Relaxed structures from a DFT study of Ta at the Σ11 (113)[1-10] symmetric tilt grain boundary in bcc Mo

They can include metastable forms and reference structures, such as a clean host or a free molecule. Learned potentials proposed many of the starting structures, and made any amorphous part.

A slab (Mo167Ta), relaxed in r2SCAN with the first 24 atoms held:
168
Lattice="6.6838 7.3892 0 -6.6838 7.3892 0 0 0 38.97" pbc="T T F"
Mo -5.569 8.437 18.043
Mo -1.113 8.437 18.043
Mo 3.343 8.437 18.043
Mo 1.115 3.625 18.766
Mo -1.113 11.015 18.766
Mo 3.343 11.015 18.766
Mo -3.341 6.361 18.899
Mo 1.115 6.361 18.899
Mo 5.571 6.361 18.899
Mo -1.113 4.411 20.211
Mo 3.343 4.411 20.211
Mo -5.569 7.198 20.186
Mo -1.113 7.197 20.186
Mo 3.343 7.198 20.186
Mo 1.115 11.8 20.211
Mo -1.113 1.77 20.384
Mo -3.341 9.159 20.384
Mo 1.115 9.159 20.384
Mo -3.341 6.44 21.475
Mo 1.115 6.44 21.475
Mo 5.571 6.44 21.475
Mo -3.341 3.725 21.682
Mo 1.115 3.724 21.682
Mo -1.113 11.114 21.682
Mo -3.343 7.728 6.513
Mo 1.113 7.728 6.513
Mo 5.569 7.728 6.513
Mo -1.115 2.901 6.933
Mo -3.343 10.291 6.933
Mo 1.113 10.291 6.933
Mo -1.115 5.6 7.366
Mo 3.341 5.6 7.366
Mo 1.113 12.99 7.366
Mo -5.57 8.327 7.699
Mo -1.114 8.327 7.699
Mo 3.342 8.327 7.699
Mo 1.115 3.621 8.157
Mo -1.113 11.01 8.157
Mo 3.342 11.01 8.157
Mo -3.341 6.35 8.604
Mo 1.114 6.35 8.604
Mo 5.57 6.35 8.604
Mo -1.112 1.691 9.157
Mo -3.34 9.081 9.157
Mo 1.116 9.081 9.157
Mo -1.112 4.372 9.605
Mo 3.344 4.372 9.605
Mo 1.116 11.762 9.605
Mo -5.569 7.043 10.102
Mo -1.113 7.044 10.102
Mo 3.343 7.044 10.102
Mo 1.115 2.325 10.552
Mo -1.113 9.714 10.552
Mo 3.343 9.714 10.552
Mo -3.341 4.999 11.035
Mo 1.115 4.999 11.035
Mo -1.113 12.388 11.035
Mo -3.342 7.679 11.515
Mo 1.114 7.68 11.515
Mo 5.57 7.679 11.515
Mo -1.113 2.985 12.008
Mo -3.341 10.374 12.008
Mo 1.115 10.374 12.008
Mo -1.114 5.664 12.465
Mo 3.342 5.663 12.465
Mo 1.114 13.053 12.465
Mo -5.569 8.36 12.944
Mo -1.113 8.36 12.944
Mo 3.343 8.36 12.944
Mo 1.115 3.65 13.4
Mo -1.113 11.039 13.4
Mo 3.343 11.039 13.4
Mo -3.341 6.343 13.88
Mo 1.115 6.343 13.88
Mo 5.571 6.343 13.88
Mo -1.113 1.651 14.368
Mo -3.341 9.04 14.368
Mo 1.115 9.04 14.368
Mo -1.113 4.322 14.841
Mo 3.343 4.321 14.841
Mo 1.115 11.711 14.841
Mo -5.569 6.999 15.293
Mo -1.113 6.999 15.293
Mo 3.343 6.999 15.294
Mo 1.115 2.323 15.811
Mo -1.113 9.712 15.811
Mo 3.343 9.712 15.811
Mo -3.341 4.943 16.243
Mo 1.114 4.943 16.243
Mo -1.114 12.332 16.243
Mo -3.341 7.697 16.695
Mo 1.114 7.697 16.695
Mo 5.57 7.696 16.695
Mo -1.114 2.978 17.334
Mo -3.342 10.368 17.334
Mo 1.114 10.368 17.334
Mo -1.113 5.626 17.643
Mo 3.343 5.626 17.642
Mo 1.115 13.016 17.643
Mo -5.568 8.527 22.312
Mo -1.112 8.527 22.312
Mo 3.344 8.528 22.312
Mo -1.114 5.728 22.772
Mo 3.342 5.727 22.773
Mo 1.114 13.116 22.773
Mo -1.113 3.087 23.098
Mo -3.341 10.477 23.094
Mo 1.115 10.477 23.094
Mo -3.341 7.812 23.676
Mo 1.115 7.812 23.676
Mo 5.571 7.813 23.673
Mo -3.341 5.07 24.159
Mo 1.116 5.07 24.159
Mo -1.113 12.458 24.16
Mo 1.115 2.427 24.594
Mo -1.112 9.818 24.591
Mo 3.345 9.816 24.594
Mo -5.569 7.114 25.101
Mo -1.112 7.112 25.1
Mo 3.344 7.114 25.101
Mo -1.113 4.422 25.571
Mo 3.342 4.421 25.574
Mo 1.115 11.81 25.574
Mo -1.112 1.76 26.022
Mo -3.341 9.145 26.015
Mo 1.116 9.146 26.015
Mo -3.34 6.449 26.493
Mo 1.115 6.449 26.493
Mo 5.571 6.454 26.491
Mo -3.342 3.764 26.97
Mo 1.117 3.764 26.971
Mo -1.112 11.153 26.973
Mo -5.566 8.457 27.462
Mo -1.112 8.46 27.453
Mo 3.341 8.457 27.461
Mo -1.112 5.776 27.947
Mo 3.342 5.778 27.946
Mo 1.117 13.168 27.946
Mo -1.112 3.096 28.405
Mo -3.339 10.491 28.412
Mo 1.114 10.491 28.412
Mo -3.339 7.828 28.869
Mo 1.116 7.828 28.869
Mo 5.572 7.827 28.872
Mo -3.346 5.149 29.366
Mo 1.121 5.149 29.366
Mo -1.112 12.548 29.362
Mo 1.117 2.476 29.823
Mo -1.113 9.856 29.814
Mo 3.341 9.865 29.823
Mo -1.114 7.157 30.348
Mo -5.573 7.136 30.363
Mo 3.346 7.136 30.363
Mo 3.356 4.402 30.814
Mo 1.1 11.791 30.814
Ta -1.114 4.427 30.87
Mo -1.113 1.721 31.281
Mo -3.329 9.104 31.273
Mo 1.102 9.104 31.273
Mo -3.366 6.369 31.605
Mo 1.138 6.369 31.605
Mo 5.57 6.391 31.603
Mo -1.114 11.072 32.042
Mo 1.185 3.665 32.074
Mo 3.271 11.053 32.075
Mo -5.545 8.513 32.463
Mo -1.115 8.511 32.464
Mo 3.317 8.514 32.464
